Relaxed point defects in SiV2O4 (Fd-3m)

Each is one defect in a periodic cell, named by the atoms that it adds and removes. Nearby atoms may have rearranged, and its site needn't be the most stable one. Unless it was free, the lattice is the bulk crystal's, which may come from another functional.

One interstitial H atom (HO16Si4V8, net moment 1 μB), relaxed in r2SCAN with the lattice free:
29
Lattice="-0.0157 4.1219 4.1143 -0.0157 4.1219 -4.1143 -8.2713 0.0315 0" pbc="T T T"
O -6.215 4.195 -4.048
Si -7.155 5.156 -3.09
O -8.124 4.227 -2.163
V -2.069 4.21 -2.054
V -4.109 6.174 -2.058
O -6.096 2.169 -2.001
O -4.202 4.069 -2.001
Si -5.149 3.119 -1.044
H -1.013 3.104 -0.869
V -2.03 2.073 -0.053
O -4.169 2.187 -0.096
O -6.128 4.052 -0.096
V -8.268 4.165 -0.053
O -0.081 6.257 -0.099
V -4.098 0.066 -0.048
V -6.199 6.173 -0.048
O -8.084 1.955 0.087
O -2.213 4.283 0.087
O -4.098 6.165 0.066
Si -3.158 5.204 1.025
O -6.201 2.018 1.961
O -4.096 4.221 1.961
O -2.189 6.134 1.951
O -1.97 2.19 2.093
O -0.056 4.017 2.093
V -6.204 4.186 2.057
V -8.244 6.151 2.06
Si -1.013 3.104 3.073
O -1.961 4.072 4.015
